Relaxed surfaces of Tl3OBr (P63/mmc)

Miller indices refer to the conventional cell with roughly a = 7.2 Å, c = 6.5 Å. A slab's termination, or an adsorbate's site, needn't be the most stable one. Unless it was free, the lattice is the bulk crystal's, which may come from another functional.

A (10-10) slab (6 Br, 6 O and 18 Tl atoms), relaxed in r2SCAN+rVV10 with the first 10 atoms held:
30
Lattice="6.297 0 0 0 6.9723 0 0 0 30.5017" pbc="T T F"
Br 4.723 3.486 13.238
Tl 4.723 0 13.266
Tl 1.574 1.719 14.259
Tl 1.574 5.253 14.259
O 0 0 15.251
O 3.148 0 15.251
Tl 4.723 1.719 16.243
Tl 4.723 5.253 16.243
Tl 1.574 0 17.236
Br 1.574 3.486 17.264
Tl 4.723 3.486 7.194
Br 4.723 0 7.539
Tl 1.574 1.761 8.041
Tl 1.574 5.211 8.041
O 0.006 3.486 9.091
O 3.143 3.486 9.091
Tl 4.723 1.784 10.207
Tl 4.723 5.188 10.207
Br 1.574 0 10.906
Tl 1.574 3.486 11.047
Tl 4.723 3.486 19.455
Br 4.723 0 19.596
Tl 1.574 1.784 20.295
Tl 1.574 5.188 20.295
O 3.154 3.486 21.41
O 6.291 3.486 21.41
Tl 4.723 1.761 22.46
Tl 4.723 5.211 22.46
Br 1.574 0 22.963
Tl 1.574 3.486 23.308

A (11-20) slab (6 Br, 6 O and 18 Tl atoms), relaxed in r2SCAN+rVV10:
30
Lattice="6.297 0 0 0 12.0763 0 0 0 24.8098" pbc="T T F"
Tl 4.723 1.017 7.27
Tl 1.574 11.059 7.27
O 0 0 8.867
O 3.148 0 8.867
Tl 1.574 2.087 8.921
Tl 4.723 9.989 8.921
Br 4.723 3.63 9.075
Br 1.574 8.446 9.075
Tl 1.574 5.171 10.643
Tl 4.723 6.905 10.643
Tl 4.723 0.878 10.675
Tl 1.574 11.199 10.675
Br 1.574 2.25 12.405
Tl 4.723 3.984 12.405
O 0 6.038 12.405
O 3.148 6.038 12.405
Tl 1.574 8.092 12.405
Br 4.723 9.827 12.405
Tl 4.723 0.878 14.135
Tl 1.574 11.199 14.135
Tl 1.574 5.171 14.167
Tl 4.723 6.905 14.167
Br 4.723 3.63 15.735
Br 1.574 8.446 15.735
O 0 0 15.943
O 3.148 0 15.943
Tl 1.574 2.087 15.889
Tl 4.723 9.989 15.889
Tl 4.723 1.017 17.54
Tl 1.574 11.059 17.54

A (10-11) slab (6 Br, 6 O and 18 Tl atoms), relaxed in r2SCAN+rVV10 with the first 12 atoms held:
30
Lattice="6.9723 0 0 3.4861 8.7242 0 0 0 27.4747" pbc="T T F"
Tl 5.253 7.267 11.558
Tl 8.691 7.267 11.558
O 3.486 0.366 11.932
Tl 1.767 2.189 12.305
Tl 5.205 2.189 12.305
Br 6.972 5.168 13.747
Tl 3.486 5.148 13.768
O 3.486 2.639 14.111
Tl 3.486 0.129 14.454
Br 6.972 0.109 14.474
Tl 1.767 3.088 15.916
Tl 5.205 3.088 15.916
Tl 5.989 2.564 7.125
O 6.796 4.499 7.893
Tl 8.563 6.126 7.884
Tl 5.212 6.311 8.004
Tl 3.491 0.604 9.398
Br 6.955 0.626 9.506
O 6.986 6.873 9.725
Br 3.481 4.348 9.968
Tl 6.973 4.299 10.256
O 3.439 4.847 16.34
Tl 5.287 6.675 16.477
Tl 8.812 6.753 16.699
Br 3.312 0.951 18.035
Tl 6.872 0.822 18.081
O 3.826 7.228 18.35
Br 6.982 4.937 18.727
Tl 3.503 4.736 18.844
Tl 5.56 7.462 19.991

A (20-21) slab (8 Br, 8 O and 24 Tl atoms), relaxed in r2SCAN+rVV10 with the first 11 atoms held:
40
Lattice="6.9723 0 0 3.4861 13.9667 0 0 0 25.2894" pbc="T T F"
O 3.486 5.907 11.498
Tl 3.486 3.629 12.607
Br 6.972 3.617 12.632
Tl 5.205 10.594 12.645
Tl 8.74 10.594 12.645
O 3.486 8.746 12.859
Tl 1.767 6.897 13.073
Tl 5.205 6.897 13.073
Tl 3.486 13.862 13.111
Br 6.972 13.874 13.086
O 3.486 11.585 14.22
Tl 4.751 11.083 6.949
Tl 8.308 13.161 7.056
Tl 3.476 2.457 7.627
O 6.864 11.23 7.683
Tl 8.361 9.505 7.808
Br 6.987 2.357 7.924
O 3.616 0.311 8.742
Br 3.171 11.759 9.659
Tl 5.202 4.844 9.906
Tl 1.731 4.889 9.896
Tl 6.711 12.103 9.931
O 3.44 3.113 10.066
Tl 1.79 1.187 10.286
Tl 5.223 1.194 10.357
Tl 3.588 8.131 10.393
Br 7.121 8.248 10.458
Tl 1.811 2.246 15.264
Tl 5.298 2.419 15.339
Br 6.896 9.289 15.26
Tl 3.393 9.448 15.252
O 6.992 0.406 15.596
Br 3.792 5.685 15.827
Tl 8.657 12.749 15.839
Tl 5.159 12.617 15.899
O 7.12 3.202 16.745
Tl 7.322 5.356 16.697
Tl 5.257 7.854 17.392
Br 3.516 1.105 17.733
Tl 7.063 1.248 18.086

A (10-10) slab (8 Br, 8 O and 24 Tl atoms), relaxed in r2SCAN+rVV10 with the first 16 atoms held:
40
Lattice="6.297 0 0 0 6.9723 0 0 0 36.5399" pbc="T T F"
Tl 1.574 1.719 14.259
Tl 1.574 5.253 14.259
O 0 0 15.251
O 3.148 0 15.251
Tl 4.723 1.719 16.243
Tl 4.723 5.253 16.243
Tl 1.574 0 17.236
Br 1.574 3.486 17.264
Br 4.723 0 19.276
Tl 4.723 3.486 19.304
Tl 1.574 1.767 20.297
Tl 1.574 5.205 20.297
O 0 3.486 21.289
O 3.148 3.486 21.289
Tl 4.723 1.767 22.281
Tl 4.723 5.205 22.281
Tl 4.723 3.486 7.24
Br 4.723 0 7.621
Tl 1.574 1.763 8.059
Tl 1.574 5.209 8.059
O 0.008 3.486 9.13
O 3.141 3.486 9.13
Tl 4.723 1.8 10.265
Tl 4.723 5.172 10.265
Br 1.574 0 10.882
Tl 1.574 3.486 11.072
Tl 4.723 0 13.291
Br 4.723 3.486 13.402
Br 1.574 0 23.138
Tl 1.574 3.486 23.249
Tl 4.723 0 25.468
Br 4.723 3.486 25.658
Tl 1.574 1.686 26.275
Tl 1.574 5.286 26.275
O 3.156 0 27.41
O 6.289 0 27.41
Tl 4.723 1.723 28.481
Tl 4.723 5.249 28.481
Br 1.574 3.486 28.919
Tl 1.574 0 29.3
